Relaxed crystal structures

Ni3GaC (Pm-3m), relaxed in r2SCAN:
{"group": "Pm-3m", "cell": {"a": 3.745}, "sites": [["Ni", "3c", 0, 0.5, 0.5], ["Ga", "1a", 0, 0, 0], ["C", "1b", 0.5, 0.5, 0.5]]}

Ni3SnC (Pm-3m), relaxed in r2SCAN:
{"group": "Pm-3m", "cell": {"a": 3.854}, "sites": [["Ni", "3c", 0, 0.5, 0.5], ["Sn", "1a", 0, 0, 0], ["C", "1b", 0.5, 0.5, 0.5]]}

Ni3AlC (Pm-3m), relaxed in r2SCAN:
{"group": "Pm-3m", "cell": {"a": 3.737}, "sites": [["Ni", "3c", 0, 0.5, 0.5], ["Al", "1a", 0, 0, 0], ["C", "1b", 0.5, 0.5, 0.5]]}

Ni3PbC (Pm-3m), relaxed in r2SCAN:
{"group": "Pm-3m", "cell": {"a": 3.914}, "sites": [["Ni", "3c", 0, 0.5, 0.5], ["Pb", "1a", 0, 0, 0], ["C", "1b", 0.5, 0.5, 0.5]]}

Ni3SiC (Pm-3m), relaxed in r2SCAN:
{"group": "Pm-3m", "cell": {"a": 3.726}, "sites": [["Ni", "3c", 0, 0.5, 0.5], ["Si", "1a", 0, 0, 0], ["C", "1b", 0.5, 0.5, 0.5]]}

WNi3C (Pm-3m), relaxed in PBE:
{"group": "Pm-3m", "cell": {"a": 3.817}, "sites": [["Ni", "3c", 0, 0.5, 0.5], ["W", "1a", 0, 0, 0], ["C", "1b", 0.5, 0.5, 0.5]]}

Ni3SnB (Pm-3m), relaxed in r2SCAN:
{"group": "Pm-3m", "cell": {"a": 3.882}, "sites": [["Ni", "3c", 0, 0.5, 0.5], ["Sn", "1a", 0, 0, 0], ["B", "1b", 0.5, 0.5, 0.5]]}
